Relaxed structures: Fm-3m MgO(100) on I4/mcm CsN3(112)

6 cells of MgO(100) on 1 of CsN3(112), with [011] along [11-1]; the film is strained by +3.5% and +2.8% in the plane and −1.4% along its normal. The learned potential PET-MAD placed the film on the substrate, for up to three pairs of terminations. DFT then relaxed up to 6 Å on each side of the interface, with the rest of the substrate held and the rest of the film rigid, and the same atoms of each slab alone.

The interface (12 Cs, 54 Mg, 36 N and 54 O atoms), relaxed in r2SCAN+rVV10:
156
Lattice="6.0835 0 0 0 9.1874 0 0 0 48" pbc="T T F"
N 1.762 2.308 6.65
Cs 3.72 4.632 6.714
Cs 3.716 9.162 6.707
N 0.687 5.718 6.805
N 0.681 6.895 6.788
N 0.679 8.072 6.768
N 0.664 2.306 7.05
N 5.645 2.303 7.47
N 4.2 6.898 8.934
N 3.351 1.113 9.743
N 3.346 2.288 9.733
N 3.343 3.464 9.735
N 3.346 6.897 9.744
Cs 0.305 0.021 9.759
Cs 0.301 4.58 9.768
N 2.493 6.895 10.553
N 0.867 2.297 12.025
Cs 3.015 0 12.802
N 6.057 2.297 12.802
Cs 3.015 4.594 12.802
N 6.057 5.707 12.802
N 6.057 6.891 12.802
N 6.057 8.074 12.802
N 5.163 2.297 13.578
N 3.482 6.891 15.037
Cs 5.63 0 15.813
N 2.588 1.113 15.813
N 2.588 2.297 15.813
N 2.588 3.481 15.813
Cs 5.63 4.594 15.813
N 2.588 6.891 15.813
N 1.694 6.891 16.589
N 0.038 2.292 18.066
N 5.241 2.287 18.849
N 5.269 5.702 18.812
N 5.265 6.88 18.807
N 5.261 8.058 18.803
Cs 2.201 0.019 18.873
Cs 2.205 4.553 18.871
N 4.362 2.282 19.633
N 2.903 6.876 20.917
N 1.993 6.869 21.666
Cs 4.915 4.621 21.821
Cs 4.92 9.117 21.819
N 1.743 1.088 22.138
N 1.74 2.266 22.119
N 1.736 3.444 22.142
N 1.082 6.861 22.404
Mg 1.419 0.726 24.731
O 5.939 2.261 24.743
Mg 1.419 3.798 24.729
Mg 1.364 6.856 24.678
O 2.951 2.261 24.809
O 2.944 5.317 24.757
O 5.913 5.299 24.759
O 2.944 8.394 24.757
O 5.913 8.411 24.76
Mg 4.425 0.752 24.915
Mg 4.425 3.77 24.914
Mg 4.414 6.856 24.872
O 1.394 0.729 26.844
O 1.394 3.794 26.843
Mg 5.971 5.324 26.849
O 1.387 6.855 26.828
Mg 5.971 8.386 26.849
O 4.439 0.733 26.897
Mg 2.898 2.261 26.875
Mg 5.982 2.261 26.859
O 4.44 3.79 26.897
Mg 2.894 5.33 26.851
O 4.432 6.855 26.877
Mg 2.893 8.379 26.852
Mg 1.393 0.727 28.929
Mg 4.438 0.728 28.932
O 2.909 2.261 28.931
O 5.965 2.261 28.927
Mg 1.393 3.795 28.929
Mg 4.438 3.794 28.932
O 2.908 5.326 28.923
O 5.961 5.326 28.924
Mg 1.391 6.855 28.925
Mg 4.435 6.855 28.927
O 2.908 8.384 28.923
O 5.961 8.384 28.924
O 1.394 0.73 30.992
O 4.435 0.73 30.992
Mg 2.915 2.261 30.992
Mg 5.956 2.261 30.992
O 1.394 3.792 30.992
O 4.435 3.792 30.992
Mg 2.915 5.324 30.992
Mg 5.956 5.324 30.992
O 1.394 6.855 30.992
O 4.435 6.855 30.992
Mg 2.915 8.386 30.992
Mg 5.956 8.386 30.992
Mg 1.394 0.73 33.054
Mg 4.435 0.73 33.054
O 2.915 2.261 33.054
O 5.956 2.261 33.054
Mg 1.394 3.792 33.054
Mg 4.435 3.792 33.054
O 2.915 5.324 33.054
O 5.956 5.324 33.054
Mg 1.394 6.855 33.054
Mg 4.435 6.855 33.054
O 2.915 8.386 33.054
O 5.956 8.386 33.054
O 1.394 0.73 35.117
O 4.435 0.73 35.117
Mg 2.915 2.261 35.117
Mg 5.956 2.261 35.117
O 1.394 3.792 35.117
O 4.435 3.792 35.117
Mg 2.915 5.324 35.117
Mg 5.956 5.324 35.117
O 1.394 6.855 35.117
O 4.435 6.855 35.117
Mg 2.915 8.386 35.117
Mg 5.956 8.386 35.117
Mg 1.39 0.73 37.182
Mg 4.432 0.73 37.182
O 2.913 2.26 37.167
O 5.955 2.26 37.167
Mg 1.39 3.792 37.182
Mg 4.432 3.792 37.182
O 2.913 5.323 37.167
O 5.955 5.323 37.167
Mg 1.39 6.855 37.182
Mg 4.432 6.855 37.182
O 2.913 8.385 37.167
O 5.955 8.385 37.167
O 1.391 0.729 39.228
O 4.432 0.729 39.228
Mg 2.914 2.262 39.246
Mg 5.955 2.262 39.246
O 1.391 3.792 39.228
O 4.432 3.792 39.228
Mg 2.914 5.325 39.246
Mg 5.955 5.325 39.246
O 1.391 6.854 39.228
O 4.432 6.854 39.228
Mg 2.914 8.387 39.246
Mg 5.955 8.387 39.246
Mg 1.392 0.73 41.3
Mg 4.433 0.73 41.3
O 2.913 2.261 41.323
O 5.955 2.261 41.323
Mg 1.392 3.792 41.3
Mg 4.433 3.792 41.3
O 2.913 5.323 41.323
O 5.955 5.323 41.323
Mg 1.392 6.855 41.3
Mg 4.433 6.855 41.3
O 2.913 8.386 41.323
O 5.955 8.386 41.323

The strained slab of Fm-3m MgO(100) alone (54 Mg and 54 O atoms), relaxed in r2SCAN+rVV10:
108
Lattice="6.0835 0 0 0 9.1874 0 0 0 30.24" pbc="T T F"
O 2.934 2.258 6.839
O 5.976 2.258 6.839
O 2.934 5.32 6.839
O 5.976 5.32 6.839
O 2.934 8.383 6.839
O 5.976 8.383 6.839
Mg 1.413 0.727 6.883
Mg 4.455 0.727 6.883
Mg 1.413 3.789 6.883
Mg 4.455 3.789 6.883
Mg 1.413 6.852 6.883
Mg 4.455 6.852 6.883
O 1.413 0.727 8.932
O 4.455 0.727 8.932
Mg 2.934 2.258 8.924
Mg 5.975 2.258 8.924
O 1.413 3.789 8.932
O 4.455 3.789 8.932
Mg 2.934 5.32 8.924
Mg 5.975 5.32 8.924
O 1.413 6.852 8.932
O 4.455 6.852 8.932
Mg 2.934 8.383 8.924
Mg 5.975 8.383 8.924
Mg 1.413 0.727 10.994
Mg 4.455 0.727 10.994
O 2.934 2.258 10.993
O 5.976 2.258 10.993
Mg 1.413 3.789 10.994
Mg 4.455 3.789 10.994
O 2.934 5.32 10.993
O 5.976 5.32 10.993
Mg 1.413 6.852 10.994
Mg 4.455 6.852 10.994
O 2.934 8.383 10.993
O 5.976 8.383 10.993
O 1.413 0.727 13.058
O 4.455 0.727 13.058
Mg 2.934 2.258 13.058
Mg 5.976 2.258 13.058
O 1.413 3.789 13.058
O 4.455 3.789 13.058
Mg 2.934 5.32 13.058
Mg 5.976 5.32 13.058
O 1.413 6.852 13.058
O 4.455 6.852 13.058
Mg 2.934 8.383 13.058
Mg 5.976 8.383 13.058
Mg 1.413 0.727 15.12
Mg 4.455 0.727 15.12
O 2.934 2.258 15.12
O 5.976 2.258 15.12
Mg 1.413 3.789 15.12
Mg 4.455 3.789 15.12
O 2.934 5.32 15.12
O 5.976 5.32 15.12
Mg 1.413 6.852 15.12
Mg 4.455 6.852 15.12
O 2.934 8.383 15.12
O 5.976 8.383 15.12
O 1.413 0.727 17.182
O 4.455 0.727 17.182
Mg 2.934 2.258 17.182
Mg 5.976 2.258 17.182
O 1.413 3.789 17.182
O 4.455 3.789 17.182
Mg 2.934 5.32 17.182
Mg 5.976 5.32 17.182
O 1.413 6.852 17.182
O 4.455 6.852 17.182
Mg 2.934 8.383 17.182
Mg 5.976 8.383 17.182
Mg 1.409 0.726 19.248
Mg 4.451 0.726 19.248
O 2.932 2.257 19.233
O 5.974 2.257 19.233
Mg 1.409 3.789 19.248
Mg 4.451 3.789 19.248
O 2.932 5.32 19.233
O 5.974 5.32 19.233
Mg 1.409 6.851 19.248
Mg 4.451 6.851 19.248
O 2.932 8.382 19.233
O 5.974 8.382 19.233
O 1.41 0.726 21.294
O 4.452 0.726 21.294
Mg 2.933 2.259 21.312
Mg 5.975 2.259 21.312
O 1.41 3.788 21.294
O 4.452 3.788 21.294
Mg 2.933 5.321 21.312
Mg 5.975 5.321 21.312
O 1.41 6.851 21.294
O 4.452 6.851 21.294
Mg 2.933 8.384 21.312
Mg 5.975 8.384 21.312
Mg 1.411 0.727 23.366
Mg 4.453 0.727 23.366
O 2.932 2.257 23.389
O 5.974 2.257 23.389
Mg 1.411 3.789 23.366
Mg 4.453 3.789 23.366
O 2.932 5.32 23.389
O 5.974 5.32 23.389
Mg 1.411 6.851 23.366
Mg 4.453 6.851 23.366
O 2.932 8.382 23.389
O 5.974 8.382 23.389
